Relaxed crystal structures

FeV2O4 (I41/amd), relaxed in r2SCAN:
{"group": "I4_1/amd", "origin": 2, "cell": {"a": 5.992, "c": 8.194}, "sites": [["Fe", "4a", 0, 0.75, 0.125], ["V", "8d", 0, 0, 0.5], ["O", "16h", 0, 0.4815, 0.2536]]}

FeV2O4 (I41/amd), relaxed in r2SCANh:
{"group": "I4_1/amd", "origin": 2, "cell": {"a": 6.063, "c": 8.131}, "sites": [["Fe", "4a", 0, 0.75, 0.125], ["V", "8d", 0, 0, 0.5], ["O", "16h", 0, 0.4719, 0.2549]]}

MgFe7V4O16 (P2/m), relaxed in r2SCAN:
{"group": "P2/m", "cell": {"a": 5.908, "b": 5.864, "c": 8.455, "beta": 90.9}, "sites": [["Mg", "1a", 0, 0, 0], ["Fe", "1d", 0.5, 0, 0], ["Fe", "1f", 0, 0.5, 0.5], ["Fe", "1h", 0.5, 0.5, 0.5], ["Fe", "2n", 0.2447, 0.5, 0.1232], ["Fe", "2m", 0.2431, 0, 0.3824], ["V", "4o", 0.256, 0.2408, 0.7538], ["O", "4o", 0.2496, 0.2414, 0.9894], ["O", "4o", 0.2493, 0.2587, 0.5127], ["O", "2n", 0.5115, 0.5, 0.2583], ["O", "2n", 0.9787, 0.5, 0.2581], ["O", "2m", 0.5067, 0, 0.2499], ["O", "2m", 0.9825, 0, 0.245]]}

Fe13V8O32 (C2/m), relaxed in r2SCAN:
{"group": "C2/m", "cell": {"a": 11.782, "b": 11.72, "c": 8.291, "beta": 89.51}, "sites": [["Fe", "4i", 0.3752, 0, 0.3796], ["Fe", "4i", 0.8687, 0, 0.3762], ["Fe", "8j", 0.6266, 0.2521, 0.8786], ["Fe", "2a", 0, 0, 0], ["Fe", "8j", 0.122, 0.1202, 0.2597], ["V", "8j", 0.6162, 0.1291, 0.2566], ["V", "4i", 0.2621, 0, -0.0041], ["V", "4f", 0.25, 0.25, 0.5], ["O", "4i", 0.2515, 0, 0.2366], ["O", "4i", 0.5157, 0, 0.2696], ["O", "8j", 0.3645, 0.1299, 0.5172], ["O", "4i", 0.7368, 0, 0.2447], ["O", "4i", -0.0022, 0, 0.2429], ["O", "8j", 0.8621, 0.1275, 0.5108], ["O", "8j", 0.4887, 0.2457, 0.7703], ["O", "8j", 0.7556, 0.2508, 0.7406], ["O", "8j", 0.641, 0.1256, 0.0213], ["O", "8j", 0.6282, 0.3875, 0.0088]]}

Mg2Fe13V8O32 (C2/m), relaxed in r2SCAN:
{"group": "C2/m", "cell": {"a": 11.882, "b": 11.72, "c": 8.36, "beta": 90.83}, "sites": [["Fe", "4i", 0.3786, 0, 0.3808], ["Fe", "4i", 0.8683, 0, 0.3764], ["Fe", "8j", 0.6278, 0.2541, 0.8742], ["Fe", "2a", 0, 0, 0], ["Fe", "8j", 0.122, 0.1163, 0.2491], ["V", "8j", 0.6196, 0.1254, 0.246], ["V", "4i", 0.2624, 0, 0.003], ["V", "4f", 0.25, 0.25, 0.5], ["Mg", "4h", 0, 0.2469, 0.5], ["O", "4i", 0.2526, 0, 0.2438], ["O", "4i", 0.5166, 0, 0.2641], ["O", "8j", 0.3723, 0.134, 0.511], ["O", "4i", 0.7392, 0, 0.2408], ["O", "4i", -0.0022, 0, 0.2528], ["O", "8j", 0.8699, 0.1307, 0.5111], ["O", "8j", 0.494, 0.2495, 0.75], ["O", "8j", 0.7572, 0.2543, 0.7365], ["O", "8j", 0.6399, 0.1273, 0.015], ["O", "8j", 0.6296, 0.3861, 0.0092]]}

Mg3Fe13V8O32 (C2/m), relaxed in r2SCAN:
{"group": "C2/m", "cell": {"a": 11.941, "b": 11.69, "c": 8.372, "beta": 90.55}, "sites": [["Fe", "4i", 0.3779, 0, 0.374], ["Fe", "4i", 0.8722, 0, 0.3807], ["Fe", "8j", 0.6244, 0.2495, 0.8734], ["Fe", "2a", 0, 0, 0], ["Fe", "8j", 0.1229, 0.1156, 0.249], ["V", "8j", 0.6264, 0.1259, 0.2526], ["V", "4i", 0.2523, 0, -0.0038], ["V", "4f", 0.25, 0.25, 0.5], ["Mg", "4h", 0, 0.2476, 0.5], ["Mg", "2b", 0, 0.5, 0], ["O", "4i", 0.2511, 0, 0.2356], ["O", "4i", 0.5119, 0, 0.248], ["O", "8j", 0.3713, 0.1328, 0.5065], ["O", "4i", 0.7429, 0, 0.2444], ["O", "4i", -0.004, 0, 0.2466], ["O", "8j", 0.8723, 0.1298, 0.5138], ["O", "8j", 0.49, 0.2464, 0.7479], ["O", "8j", 0.7541, 0.2526, 0.7389], ["O", "8j", 0.6283, 0.1183, 0.0106], ["O", "8j", 0.6277, 0.3811, 0.007]]}

Mg3Fe13V8O32 (C2/m), relaxed in r2SCANh:
{"group": "C2/m", "cell": {"a": 11.926, "b": 11.673, "c": 8.402, "beta": 90.52}, "sites": [["Fe", "4i", 0.3769, 0, 0.3748], ["Fe", "4i", 0.8713, 0, 0.3796], ["Fe", "8j", 0.6255, 0.2493, 0.8726], ["Fe", "2a", 0, 0, 0], ["Fe", "8j", 0.1218, 0.1162, 0.2504], ["V", "8j", 0.6246, 0.1238, 0.2524], ["V", "4i", 0.2517, 0, -0.0004], ["V", "4f", 0.25, 0.25, 0.5], ["Mg", "4h", 0, 0.248, 0.5], ["Mg", "2b", 0, 0.5, 0], ["O", "4i", 0.2496, 0, 0.2391], ["O", "4i", 0.5076, 0, 0.2469], ["O", "8j", 0.3716, 0.1328, 0.5044], ["O", "4i", 0.7438, 0, 0.2415], ["O", "4i", -0.0039, 0, 0.2486], ["O", "8j", 0.8729, 0.1293, 0.5127], ["O", "8j", 0.4925, 0.2479, 0.748], ["O", "8j", 0.7546, 0.2523, 0.7381], ["O", "8j", 0.6289, 0.1177, 0.0076], ["O", "8j", 0.6291, 0.3801, 0.008]]}

VTcO3 (R3c), relaxed in r2SCAN:
{"group": "R3c", "cell": {"a": 4.839, "c": 15.07}, "sites": [["V", "6a", 0, 0, 0.347], ["Tc", "6a", 0, 0, 0.1677], ["O", "18b", 0.329, 0.0059, 0.2573]]}

MgV2TcO6 (R3), relaxed in r2SCAN:
{"group": "R3", "cell": {"a": 5.024, "c": 14.014}, "sites": [["V", "3a", 0, 0, 0.349], ["V", "3a", 0, 0, 0.8448], ["Tc", "3a", 0, 0, 0.1535], ["Mg", "3a", 0, 0, 0.644], ["O", "9b", 0.3134, 0.0129, 0.2487], ["O", "9b", -0.0121, -0.3177, 0.7493]]}

MgFe10V6O24 (C2/m), relaxed in r2SCAN:
{"group": "C2/m", "cell": {"a": 10.271, "b": 5.912, "c": 14.328, "beta": 89.4}, "sites": [["Mg", "2d", 0.5, 0, 0.5], ["Fe", "4i", 0.3364, 0, 0.0437], ["Fe", "4i", 0.6685, 0, 0.7122], ["Fe", "4i", 0.0064, 0, 0.3773], ["Fe", "4i", 0.1728, 0, 0.8317], ["Fe", "4i", 0.3289, 0, 0.6713], ["V", "8j", 0.576, 0.2595, 0.1592], ["V", "4f", 0.25, 0.25, 0.5], ["O", "8j", 0.4194, 0.2496, 0.0961], ["O", "8j", 0.7626, 0.2523, 0.7548], ["O", "8j", 0.0929, 0.2609, 0.4198], ["O", "4i", 0.3356, 0, 0.9115], ["O", "4i", 0.6711, 0, 0.5768], ["O", "4i", -0.0061, 0, 0.2434], ["O", "4i", 0.1629, 0, 0.0962], ["O", "4i", 0.4864, 0, 0.7538], ["O", "4i", 0.8256, 0, 0.4182]]}

Mg4V7Tc5O24 (R3), relaxed in r2SCAN:
{"group": "R3", "cell": {"a": 9.967, "c": 14.255}, "sites": [["Mg", "3a", 0, 0, 0.355], ["V", "9b", 0.493, -0.0109, 0.3502], ["V", "3a", 0, 0, 0.8589], ["V", "9b", 0.5026, -0.0064, 0.8448], ["Tc", "3a", 0, 0, 0.1556], ["Tc", "9b", 0.4998, -0.0117, 0.1616], ["Tc", "3a", 0, 0, 0.6665], ["Mg", "9b", 0.4962, 0.0015, 0.6491], ["O", "9b", 0.8413, 0.9957, 0.2489], ["O", "9b", 0.3382, 0.9851, 0.2513], ["O", "9b", 0.8475, 0.4957, 0.2556], ["O", "9b", 0.3319, 0.4953, 0.2565], ["O", "9b", -0.0015, 0.1585, 0.7606], ["O", "9b", 0.5004, 0.1519, 0.7566], ["O", "9b", 0.006, 0.6593, 0.7515], ["O", "9b", 0.5072, 0.6633, 0.7515]]}
